Relaxed structures: Fm-3m TiN(100) on Pm-3n V3Ge(100)

5 cells of TiN(100) on 2 of V3Ge(100), with [031] along [011]; the film is strained by −0.1% and −0.1% in the plane and +0.2% along its normal. The learned potential PET-MAD placed the film on the substrate, for up to three pairs of terminations. DFT then relaxed up to 6 Å on each side of the interface, with the rest of the substrate held and the rest of the film rigid, and the same atoms of each slab alone.

The interface (10 Ge, 30 N, 30 Ti and 30 V atoms), relaxed in r2SCAN+rVV10:
100
Lattice="4.7298 4.7298 0 -4.7298 4.7298 0 0 0 36" pbc="T T F"
Ge 2.359 2.367 6.567
V -3.697 4.729 6.636
V -1.036 4.729 6.635
V 1.033 4.729 6.636
V 3.694 4.729 6.635
Ge 2.359 7.096 6.567
V -0.003 2.366 7.605
V -0.003 7.096 7.605
V -2.367 3.553 8.899
V 2.363 3.553 8.899
V -2.369 5.908 8.899
V 2.361 5.908 8.899
Ge -0.003 4.73 8.967
Ge 4.727 4.73 8.967
V 0 2.365 10.053
V 0 7.095 10.053
Ge -2.365 2.365 11.251
Ge 2.365 2.365 11.251
V -3.547 4.73 11.251
V -1.182 4.73 11.251
V 1.182 4.73 11.251
V 3.547 4.73 11.251
V 0.001 2.404 12.475
V -0.001 7.056 12.475
Ge 0 0 13.524
V -2.35 3.515 13.621
V 2.36 3.546 13.598
V -2.359 5.914 13.599
V 2.351 5.945 13.62
Ge 0 4.73 13.727
V -0.007 2.358 14.817
V 0.007 7.101 14.818
V -3.436 4.67 15.739
V 3.434 4.791 15.737
Ge 2.364 2.364 15.923
Ge -2.365 2.365 16.074
V 1.116 4.551 16.63
V -1.114 4.904 16.621
V 0.196 1.598 17.038
V -0.2 7.866 17.038
Ti 2.363 2.365 18.743
N 1.403 4.289 18.756
N -1.406 5.172 18.755
N 0.463 1.423 18.935
Ti -0.512 3.312 18.942
Ti -3.239 4.231 18.891
Ti 3.237 5.231 18.892
Ti 0.508 6.15 18.942
N -0.467 8.038 18.935
N -2.367 2.366 19.004
N 2.363 2.366 20.932
Ti 1.43 4.25 20.949
Ti 0.472 1.416 20.959
N -0.468 3.319 20.985
N -3.314 4.261 20.973
Ti -1.433 5.212 20.95
N 3.31 5.201 20.973
N 0.465 6.142 20.985
Ti 2.363 7.095 21.042
Ti -0.476 8.045 20.959
N 0.476 1.422 23.1
N -2.366 2.366 23.127
Ti 2.363 2.366 23.102
Ti -0.467 3.315 23.092
Ti -3.309 4.261 23.091
N 1.418 4.255 23.085
N -1.421 5.206 23.086
Ti 3.306 5.2 23.09
Ti 0.464 6.147 23.092
N -0.478 8.04 23.1
Ti 0.471 1.421 25.221
Ti -2.367 2.366 25.221
N 2.365 2.365 25.191
N -0.473 3.311 25.191
N -3.311 4.257 25.191
Ti 1.417 4.258 25.221
Ti -1.421 5.204 25.221
N 3.311 5.202 25.191
N 0.473 6.149 25.191
Ti -0.475 8.042 25.221
N 0.473 1.418 27.322
N -2.365 2.364 27.322
Ti 2.363 2.365 27.302
Ti -0.475 3.311 27.302
Ti -3.313 4.257 27.302
N 1.419 4.256 27.322
N -1.419 5.202 27.322
Ti 3.309 5.203 27.302
Ti 0.471 6.149 27.302
N -0.473 8.04 27.322
Ti 0.473 1.419 29.303
Ti -2.365 2.365 29.303
Ti 1.419 4.257 29.303
Ti -1.419 5.202 29.303
Ti -0.473 8.04 29.303
N 2.366 2.366 29.486
N -0.472 3.312 29.486
N -3.31 4.258 29.486
N 3.312 5.204 29.486
N 0.474 6.15 29.486

The strained slab of Fm-3m TiN(100) alone (30 N and 30 Ti atoms), relaxed in r2SCAN+rVV10:
60
Lattice="4.7298 4.7298 0 -4.7298 4.7298 0 0 0 24" pbc="T T F"
N 0.472 1.421 6.674
N -2.366 2.367 6.674
N 1.418 4.258 6.674
N -1.42 5.205 6.674
N -0.474 8.043 6.674
Ti 2.364 2.366 6.849
Ti -0.474 3.313 6.849
Ti -3.312 4.259 6.849
Ti 3.31 5.205 6.849
Ti 0.472 6.151 6.849
N 2.364 2.367 8.822
N -0.474 3.313 8.822
N -3.311 4.259 8.822
N 3.31 5.205 8.822
N 0.473 6.151 8.822
Ti 0.472 1.421 8.858
Ti -2.365 2.367 8.858
Ti 1.418 4.259 8.858
Ti -1.419 5.205 8.858
Ti -0.473 8.043 8.858
Ti 2.365 2.367 10.912
Ti -0.473 3.313 10.912
Ti -3.311 4.259 10.912
Ti 3.311 5.205 10.912
Ti 0.473 6.151 10.912
N 0.473 1.421 10.972
N -2.365 2.367 10.972
N 1.419 4.259 10.972
N -1.419 5.205 10.972
N -0.473 8.043 10.972
N 2.366 2.366 13.045
N -0.472 3.312 13.045
N -3.31 4.258 13.045
N 3.312 5.204 13.045
N 0.474 6.15 13.045
Ti 0.472 1.422 13.075
Ti -2.366 2.368 13.075
Ti 1.418 4.26 13.075
Ti -1.42 5.206 13.075
Ti -0.474 8.044 13.075
N 0.474 1.42 15.175
N -2.364 2.366 15.175
Ti 2.364 2.366 15.155
Ti -0.474 3.312 15.155
Ti -3.312 4.258 15.155
N 1.42 4.258 15.175
N -1.418 5.204 15.175
Ti 3.31 5.204 15.155
Ti 0.472 6.15 15.155
N -0.472 8.041 15.175
Ti 0.474 1.42 17.157
Ti -2.364 2.366 17.157
Ti 1.42 4.258 17.157
Ti -1.418 5.204 17.157
Ti -0.472 8.042 17.157
N 2.367 2.368 17.339
N -0.471 3.313 17.339
N -3.309 4.259 17.339
N 3.313 5.205 17.339
N 0.475 6.151 17.339

The interface (10 Ge, 30 N, 30 Ti and 30 V atoms), relaxed in r2SCAN+rVV10:
100
Lattice="4.7298 4.7298 0 -4.7298 4.7298 0 0 0 38.4" pbc="T T F"
V -0.006 2.364 7.552
V -0.006 7.093 7.552
Ge -0.003 4.729 8.494
Ge 4.727 4.729 8.494
V -2.367 3.496 8.699
V 2.363 3.496 8.699
V -2.367 5.96 8.711
V 2.363 5.96 8.711
V 0.002 2.365 9.677
V 0.002 7.095 9.677
Ge -2.363 2.367 11.03
Ge 2.367 2.367 11.03
V -3.541 4.731 10.955
V -1.185 4.732 10.956
V 1.189 4.731 10.955
V 3.545 4.732 10.956
V 0.003 2.365 12.154
V 0.003 7.095 12.154
V 2.351 3.547 13.348
V -2.361 3.557 13.317
Ge -0.005 4.724 13.31
Ge 4.728 4.73 13.279
V -2.355 5.906 13.348
V 2.354 5.89 13.296
V 0.014 2.348 14.549
V -0.027 7.086 14.515
Ge -2.374 2.403 15.584
V -3.539 4.745 15.59
V 3.535 4.712 15.591
V -1.174 4.723 15.674
V 1.135 4.712 15.674
Ge 2.347 2.35 15.807
V -0.018 2.419 17.023
V -0.038 7.054 16.988
Ge 0.049 0.051 17.74
V 2.373 5.853 17.693
Ge -0.008 4.722 17.982
V -2.741 3.194 18.235
V 2.604 3.594 18.234
V -2.387 5.811 18.273
Ti -0.479 6.711 20.15
N 1.41 7.699 20.236
N 3.184 3.831 20.263
Ti -4.371 4.858 20.302
N -2.432 5.775 20.274
N -0.543 1.983 20.427
Ti 1.259 2.918 20.371
Ti -1.402 3.879 20.412
Ti 2.288 5.757 20.357
N 0.407 4.839 20.48
N 1.354 2.923 22.435
N -1.499 3.879 22.446
Ti 3.233 3.859 22.378
N -4.326 4.814 22.406
Ti -2.422 5.78 22.368
N 2.297 5.765 22.424
N -0.543 6.726 22.384
Ti 1.343 7.66 22.39
Ti -0.548 1.97 22.483
Ti 0.404 4.833 22.491
Ti 1.35 2.925 24.549
Ti -1.494 3.877 24.54
N 3.242 3.871 24.538
Ti -4.325 4.814 24.539
N -2.434 5.768 24.538
Ti 2.295 5.766 24.544
N 1.343 7.657 24.543
N -0.543 1.978 24.58
N 0.402 4.826 24.583
Ti -0.543 6.717 24.558
N 1.349 2.927 26.647
N -1.489 3.873 26.647
N -4.327 4.819 26.647
N 2.295 5.764 26.647
N -0.543 6.71 26.647
Ti -0.545 1.983 26.677
Ti 3.239 3.874 26.677
Ti 0.401 4.821 26.677
Ti -2.437 5.766 26.677
Ti 1.347 7.658 26.677
N -0.543 1.98 28.778
Ti 1.347 2.927 28.758
Ti -1.491 3.873 28.758
N 3.241 3.872 28.778
Ti -4.329 4.819 28.758
N 0.403 4.818 28.778
N -2.435 5.764 28.778
Ti 2.293 5.765 28.758
Ti -0.545 6.711 28.758
N 1.349 7.656 28.778
Ti -0.543 1.981 30.759
Ti 3.241 3.873 30.759
Ti 0.403 4.819 30.759
Ti -2.435 5.764 30.759
Ti 1.349 7.656 30.759
N 1.35 2.928 30.942
N -1.488 3.874 30.942
N -4.326 4.82 30.942
N 2.296 5.766 30.942
N -0.542 6.712 30.942
